Cs5AgSe2S (Cm)

This crystal was derived from Rb5AgSe3 (P-62m; itself a randomly generated crystal) by replacing Rb by Cs, then replacing 33.3% of the Se by S in an ordered pattern.

PBE: plane-wave DFT (GPAW), gave the structure
HSE06+D3(BJ): hybrid DFT (VASP), at the PBE geometry
r2SCAN: meta-GGA DFT (VASP), at the PBE geometry

Computing times, on virtual CPUs of a shared server
Method | k-points | One run
PBE (GPAW) | 3×3×5 | 3.4 min on 2 CPUs
r2SCAN (VASP) | 3×3×5 | not given
HSE06+D3(BJ) (VASP) | 2×2×3 | not given
One run is the wall time to compute the 9-atom cell from scratch, at fixed geometry with those k-points, plus any analysis of its bands, orbitals and charges, which differs between methods.

The relaxed crystal lies within 0.1 Å of the higher symmetry Amm2. In a test of crystals so near a higher symmetry, about one in twenty had stopped over 1 meV per atom short of its minimum. The formation energy's elemental references include the S8 molecule. In PBE, the valence edge lies off the points of symmetry and was only roughly located, which at times puts the hole mass 10% or more off.

data_Cs5AgSe2S
_symmetry_space_group_name_H-M 'Cm'
_symmetry_Int_Tables_number 8
_cell_length_a 9.679
_cell_length_b 16.148
_cell_length_c 5.296
_cell_angle_alpha 90
_cell_angle_beta 90.21
_cell_angle_gamma 90
loop_
_atom_site_label
_atom_site_fract_x
_atom_site_fract_y
_atom_site_fract_z
S1 0.2666 0 0.002
Se1 0.3593 0.3583 0.9983
Cs1 0.1382 0.1365 0.5007
Cs2 0.7432 0 0.4983
Cs3 0.4945 0.1589 0.001
Ag1 0.0061 0 0.9998

Property | Method and value
Band gap (eV) | PBE gives 0.87, HSE06+D3(BJ) gives 1.66, r2SCAN gives 1.19
Formation energy (eV/atom) | PBE gives −0.858
Volume per atom (Å³) | PBE gives 45.99
Harmonic-mean electron mass (m_e) | PBE gives 0.329
Harmonic-mean hole mass (m_e) | PBE gives 2.30

In PBE the gap is indirect; the valence edge is mainly Se p, Ag d and S p. The machine-learned potential PET-OMAD-S+D3(BJ) has no result, as it relaxes the crystal to another structure.